Relaxed surfaces of Zr2Ni6Cu (C2/m)

Miller indices refer to the conventional cell with roughly a = 4.7 Å, b = 8.2 Å, c = 6.3 Å, beta = 105.9°. A slab's termination, or an adsorbate's site, needn't be the most stable one. Unless it was free, the lattice is the bulk crystal's, which may come from another functional.

A (001) slab (2 Cu, 12 Ni and 4 Zr atoms), relaxed in RPBE with the first 9 atoms held:
18
Lattice="4.7717 0 0 2.3859 4.1472 0 0 0 25.5862" pbc="T T F"
Cu 0 0 6.224
Ni 3.558 2.065 6.372
Ni 5.943 2.082 6.372
Zr 2.397 0 7.861
Ni 4.757 1.356 8.397
Ni 2.371 2.791 8.397
Ni 3.015 1.382 10.273
Ni 5.401 2.765 10.273
Zr 0.59 0 10.698
Cu 3.015 0 12.375
Ni 1.815 2.067 12.384
Ni 4.201 2.08 12.384
Zr 0.648 0 14.098
Ni 3.016 1.342 14.509
Ni 5.402 2.805 14.509
Ni 1.097 1.314 16.353
Ni 3.483 2.834 16.353
Zr 3.432 0 16.731

A (001) slab with H added as an adsorbate (6 Cu, 1 H, 36 Ni and 12 Zr atoms), relaxed in RPBE with the first 27 atoms held:
55
Lattice="7.1576 4.1472 0 -7.1576 4.1472 0 0 0 25.5862" pbc="T T F"
Cu 0 0 6.224
Cu -2.386 4.147 6.224
Cu 2.385 4.147 6.224
Ni -1.214 2.065 6.372
Ni 1.172 2.082 6.372
Ni 3.558 2.065 6.372
Ni -1.214 6.229 6.372
Ni 1.172 6.212 6.372
Ni 3.558 6.229 6.372
Zr -4.76 4.147 7.861
Zr 0.012 4.147 7.861
Zr 4.783 4.147 7.861
Ni -0.015 1.356 8.397
Ni -2.401 2.791 8.397
Ni 2.371 2.791 8.397
Ni -2.401 5.503 8.397
Ni 2.371 5.503 8.397
Ni -0.015 6.938 8.397
Ni -1.757 1.382 10.273
Ni -4.143 2.765 10.273
Ni 0.629 2.765 10.273
Ni -4.143 5.53 10.273
Ni 0.629 5.53 10.273
Ni -1.757 6.912 10.273
Zr -6.567 4.147 10.698
Zr -1.795 4.147 10.698
Zr 2.976 4.147 10.698
Ni -2.956 2.071 12.386
Ni -0.569 2.078 12.383
Ni 1.815 2.067 12.378
Cu -4.145 4.147 12.376
Cu 0.628 4.147 12.384
Cu 5.397 4.147 12.376
Ni -2.956 6.224 12.386
Ni -0.569 6.217 12.383
Ni 1.815 6.228 12.378
Zr -6.516 4.148 14.08
Zr -1.735 4.148 14.098
Zr 3.032 4.148 14.103
Ni -1.758 1.346 14.509
Ni -4.157 2.811 14.512
Ni 0.636 2.794 14.52
Ni -4.157 5.484 14.512
Ni 0.636 5.501 14.521
Ni -1.758 6.95 14.509
Ni 1.051 1.316 16.381
Ni -1.326 2.847 16.355
Ni 3.44 2.842 16.352
Ni -1.326 5.451 16.356
Ni 3.439 5.454 16.353
Ni 1.051 6.98 16.381
Zr -3.728 4.148 16.721
Zr 1.014 4.148 16.728
Zr 5.755 4.148 16.718
H -6.063 4.148 17.447

A (001) slab with H added as an adsorbate (6 Cu, 1 H, 36 Ni and 12 Zr atoms), relaxed in RPBE with the first 27 atoms held:
55
Lattice="7.1576 4.1472 0 -7.1576 4.1472 0 0 0 25.5862" pbc="T T F"
Cu 0 0 6.224
Cu -2.386 4.147 6.224
Cu 2.385 4.147 6.224
Ni -1.214 2.065 6.372
Ni 1.172 2.082 6.372
Ni 3.558 2.065 6.372
Ni -1.214 6.229 6.372
Ni 1.172 6.212 6.372
Ni 3.558 6.229 6.372
Zr -4.76 4.147 7.861
Zr 0.012 4.147 7.861
Zr 4.783 4.147 7.861
Ni -0.015 1.356 8.397
Ni -2.401 2.791 8.397
Ni 2.371 2.791 8.397
Ni -2.401 5.503 8.397
Ni 2.371 5.503 8.397
Ni -0.015 6.938 8.397
Ni -1.757 1.382 10.273
Ni -4.143 2.765 10.273
Ni 0.629 2.765 10.273
Ni -4.143 5.53 10.273
Ni 0.629 5.53 10.273
Ni -1.757 6.912 10.273
Zr -6.567 4.147 10.698
Zr -1.795 4.147 10.698
Zr 2.976 4.147 10.698
Ni -2.957 2.07 12.382
Ni -0.57 2.078 12.384
Ni 1.816 2.065 12.375
Cu -4.143 4.148 12.381
Cu 0.631 4.148 12.374
Cu 5.4 4.147 12.379
Ni -2.957 6.225 12.399
Ni -0.571 6.215 12.382
Ni 1.816 6.227 12.382
Zr -6.508 4.148 14.093
Zr -1.727 4.136 14.11
Zr 3.042 4.145 14.101
Ni -1.76 1.356 14.51
Ni -4.149 2.801 14.506
Ni 0.642 2.8 14.486
Ni -4.172 5.492 14.529
Ni 0.634 5.488 14.508
Ni -1.743 6.95 14.51
Ni 1.113 6.982 16.342
Ni 1.123 1.351 16.416
Ni -1.26 2.821 16.423
Ni 3.516 2.838 16.354
Ni -1.275 5.466 16.354
Ni 3.473 5.466 16.35
Zr -3.705 4.14 16.728
Zr 1.055 4.126 16.727
Zr 5.838 4.178 16.728
H -0.112 1.958 17.43
